Relaxed structures from a DFT study of these cases:
- tricarbonyl(trimethylenemethane)ruthenium adsorbed on a full inhibitor layer of pentanenitrile (bound by BuCN → C5H8N* + ½ H2; 2.5 per nm²) on bare Ru(0001)
- the reaction Ru(tmm)(CO)3 → Ru(tmm)(CO)2* + CO* (Ru(tmm)(CO)3 = tricarbonyl(trimethylenemethane)ruthenium) at a full inhibitor layer of pentanenitrile (bound by BuCN → C5H8N* + ½ H2; 2.5 per nm²) on bare Ru(0001)
- the reaction Ru(tmm)(CO)3 → C7H5O3Ru* + H* (by C-H scission; Ru(tmm)(CO)3 = tricarbonyl(trimethylenemethane)ruthenium) at a full inhibitor layer of pentanenitrile (bound by BuCN → C5H8N* + ½ H2; 2.5 per nm²) on bare Ru(0001)
- tricarbonyl(trimethylenemethane)ruthenium adsorbed on a full inhibitor layer of pentanenitrile (bound by BuCN → C5H8N* + ½ H2; 2.5 per nm²), less one molecule per cell, on bare Ru(0001)
- the reaction Ru(tmm)(CO)3 → Ru(tmm)(CO)2* + CO* (Ru(tmm)(CO)3 = tricarbonyl(trimethylenemethane)ruthenium) at a full inhibitor layer of pentanenitrile (bound by BuCN → C5H8N* + ½ H2; 2.5 per nm²), less one molecule per cell, on bare Ru(0001)
- the reaction Ru(tmm)(CO)3 → C7H5O3Ru* + H* (by C-H scission; Ru(tmm)(CO)3 = tricarbonyl(trimethylenemethane)ruthenium) at a full inhibitor layer of pentanenitrile (bound by BuCN → C5H8N* + ½ H2; 2.5 per nm²), less one molecule per cell, on bare Ru(0001)

They can include metastable forms and reference structures, such as a clean host or a free molecule. Learned potentials proposed many of the starting structures, and made any amorphous part.

A slab (C22H30N3O3Ru101), relaxed in r2SCAN+rVV10 with the first 50 atoms held:
159
Lattice="13.485 0 0 -6.7425 11.6784 0 0 0 25" pbc="T T F"
Ru 0 1.557 6
Ru 2.697 1.557 6
Ru 5.394 1.557 6
Ru 8.091 1.557 6
Ru 10.788 1.557 6
Ru -1.349 3.893 6
Ru 1.348 3.893 6
Ru 4.045 3.893 6
Ru 6.742 3.893 6
Ru 9.439 3.893 6
Ru -2.697 6.229 6
Ru 0 6.229 6
Ru 2.697 6.229 6
Ru 5.394 6.229 6
Ru 8.091 6.229 6
Ru -4.046 8.564 6
Ru -1.349 8.564 6
Ru 1.348 8.564 6
Ru 4.045 8.564 6
Ru 6.742 8.564 6
Ru -5.394 10.9 6
Ru -2.697 10.9 6
Ru 0 10.9 6
Ru 2.697 10.9 6
Ru 5.394 10.9 6
Ru 1.348 0.779 8.126
Ru 4.045 0.779 8.126
Ru 6.742 0.779 8.126
Ru 9.439 0.779 8.126
Ru 12.136 0.779 8.126
Ru 0 3.114 8.126
Ru 2.697 3.114 8.126
Ru 5.394 3.114 8.126
Ru 8.091 3.114 8.126
Ru 10.788 3.114 8.126
Ru -1.349 5.45 8.126
Ru 1.348 5.45 8.126
Ru 4.045 5.45 8.126
Ru 6.742 5.45 8.126
Ru 9.439 5.45 8.126
Ru -2.697 7.786 8.126
Ru 0 7.786 8.126
Ru 2.697 7.786 8.126
Ru 5.394 7.786 8.126
Ru 8.091 7.786 8.126
Ru -4.046 10.121 8.126
Ru -1.349 10.121 8.126
Ru 1.348 10.121 8.126
Ru 4.045 10.121 8.126
Ru 6.742 10.121 8.126
Ru 10.793 1.549 10.247
Ru 0.001 1.556 10.243
Ru 5.378 1.554 10.216
Ru 8.097 1.571 10.246
Ru 1.371 3.887 10.243
Ru 4.041 3.888 10.219
Ru 6.743 3.887 10.213
Ru 9.437 3.905 10.201
Ru -0.007 6.242 10.221
Ru 2.719 6.23 10.199
Ru 5.397 6.213 10.221
Ru 8.108 6.227 10.24
Ru 4.041 8.588 10.244
Ru 6.757 8.58 10.249
Ru -0.017 10.896 10.245
Ru 2.692 1.568 10.264
Ru -1.341 3.898 10.251
Ru -2.718 6.212 10.294
Ru -4.046 8.578 10.252
Ru -1.34 8.567 10.269
Ru 1.335 8.552 10.251
Ru -5.4 10.893 10.259
Ru -2.688 10.897 10.261
Ru 2.701 10.906 10.281
Ru 5.413 10.889 10.274
Ru 1.357 0.777 12.29
Ru 4.052 0.765 12.289
Ru 6.742 0.782 12.302
Ru 9.375 0.779 12.348
Ru 12.16 0.767 12.316
Ru 5.385 3.123 12.255
Ru 8.076 3.131 12.332
Ru 0.045 3.173 12.316
Ru 1.399 5.427 12.276
Ru 4.028 5.426 12.302
Ru 6.733 5.402 12.272
Ru -2.699 7.82 12.295
Ru 0.024 7.777 12.345
Ru 5.353 7.791 12.316
Ru -4.042 10.122 12.298
Ru 1.336 10.088 12.294
Ru 4.05 10.157 12.32
Ru 2.729 3.086 12.361
Ru 10.842 3.109 12.368
Ru -1.383 5.418 12.382
Ru 8.169 7.717 12.37
Ru 2.748 7.844 12.372
Ru -1.311 10.118 12.393
Ru 9.46 5.468 12.482
Ru 6.758 10.142 12.454
H 6.786 8.405 13.233
N 0.004 6.142 13.669
N 3.922 6.861 13.809
C 0.29 4.857 13.93
N 8.384 2.18 14.046
C 4.148 8.134 13.999
C 7.819 0.994 14.052
C 11.217 2.297 14.073
C 8.802 6.73 14.095
H 1.214 9.848 14.32
C 6.678 5.405 14.37
H 4.118 1.159 14.524
C 2.6 2.735 14.493
C -0.98 10.257 14.546
H 4.438 10.84 14.513
O 11.91 1.423 14.556
H 1.817 1.973 14.626
H 6.029 6.248 14.618
H -3.873 7.161 14.697
C 6.54 10.164 14.658
C 8.044 5.725 14.807
H -1.474 11.197 14.81
H 0.445 0.553 14.949
H 4.764 2.779 14.853
Ru 9.773 3.611 14.864
H 6.285 4.511 14.858
C 3.893 2.127 15.011
H -1.275 8.148 15.04
H -2.767 9.102 14.986
H 6.953 9.197 14.963
C 0.479 10.376 14.998
H 2.794 4.818 15.102
C 5.085 10.2 15.148
H -5.002 11.027 15.063
C 7.739 0.109 15.266
C 2.186 3.939 15.337
C 0.7 4.31 15.273
C 4.408 8.84 15.294
C -1.708 9.126 15.264
C -6.056 11.223 15.288
C -2.485 4.895 15.429
H 0.1 3.423 15.509
H 8.735 0.061 15.726
H 3.443 8.961 15.802
H 5.018 8.173 15.917
H 0.616 9.787 15.917
H 7.079 0.6 15.995
H 0.482 5.066 16.03
C 8.487 5.078 16.004
O -1.852 5.695 15.961
H 3.839 1.906 16.09
H 5.049 10.699 16.128
H 2.389 3.693 16.392
H -1.662 9.26 16.357
H -6.165 11.226 16.384
C 9.921 2.675 16.477
H 7.713 4.545 16.548
H 9.149 5.641 16.655
O 10.054 2.107 17.464
